Relaxed point defects in Y5SnTe5 (C2/m)

Each is one defect in a periodic cell, named by the atoms that it adds and removes. Nearby atoms may have rearranged, and its site needn't be the most stable one. Unless it was free, the lattice is the bulk crystal's, which may come from another functional.

One interstitial Se atom (SeSn6Te30Y30), relaxed in r2SCAN+rVV10 with the lattice free:
67
Lattice="-13.7988 0.0067 -0.0183 9.6352 -9.2218 -8.2163 -9.6262 -9.2335 8.2398" pbc="T T T"
Y -4.141 -9.148 -8.155
Te 6.84 -9.188 -6.866
Y 0.14 -9.148 -6.814
Y -2.773 -12.232 -5.472
Te -2.602 -9.191 -5.461
Y 4.098 -9.167 -5.455
Te 4.135 -12.24 -5.405
Te 4.176 -6.081 -5.369
Y -3.111 -6.061 -5.281
Te -5.5 -12.239 -4.092
Te 1.4 -9.155 -4.054
Te -5.485 -7.708 -4.047
Y -7.872 -6.064 -2.835
Te -8.274 -15.307 -2.707
Y -8.194 -12.236 -2.672
Te -1.339 -12.247 -2.713
Te -8.385 -9.192 -2.669
Y -1.297 -9.168 -2.65
Te -1.372 -6.075 -2.732
Y -1.308 -15.321 -2.604
Y -1.41 -3.007 -2.604
Y -4.296 -6.007 -1.626
Y -4.177 -12.271 -1.391
Te -10.932 -6.08 -1.368
Y -11.092 -15.308 -1.301
Te -11.004 -12.237 -1.332
Y -11.127 -9.143 -1.318
Y -11.148 -3.018 -1.331
Te -4.028 -9.189 -1.225
Te -4.02 -15.361 -1.15
Se -3.984 -2.968 -1.135
Sn -6.825 -18.397 0.041
Sn -6.839 -12.243 0.032
Y -6.847 -9.158 0.029
Y -13.755 -6.079 0.027
Sn -6.842 -6.082 0.021
Y -6.754 -3.018 -0.045
Sn -13.77 -15.307 0.095
Y -6.854 -15.32 0.081
Y -13.777 -12.235 0.073
Sn -13.787 -9.152 0.066
Sn -13.797 -3.007 0.058
Te -2.816 -12.201 1.348
Te -2.795 -6.083 1.295
Y -9.493 -12.249 1.424
Te -9.616 -9.151 1.432
Y -9.526 -6.073 1.406
Te -9.586 -3.011 1.393
Y -2.692 -3.02 1.426
Te -9.684 -15.314 1.473
Y -2.656 -9.151 1.498
Y -2.502 -15.29 1.802
Y -5.526 -6.085 2.744
Te -12.232 -12.184 2.763
Y -5.572 -12.233 2.788
Y -12.42 -9.15 2.763
Te -5.491 -9.156 2.834
Te -12.341 -6.081 2.816
Te -15.103 -13.594 4.223
Te -8.282 -12.243 4.198
Te -15.121 -9.156 4.172
Te -8.234 -6.094 4.173
Te -10.975 -9.177 5.52
Te -18.04 -12.191 5.56
Y -17.831 -9.156 5.563
Y -13.792 -9.284 6.863
Te -20.638 -9.157 6.894
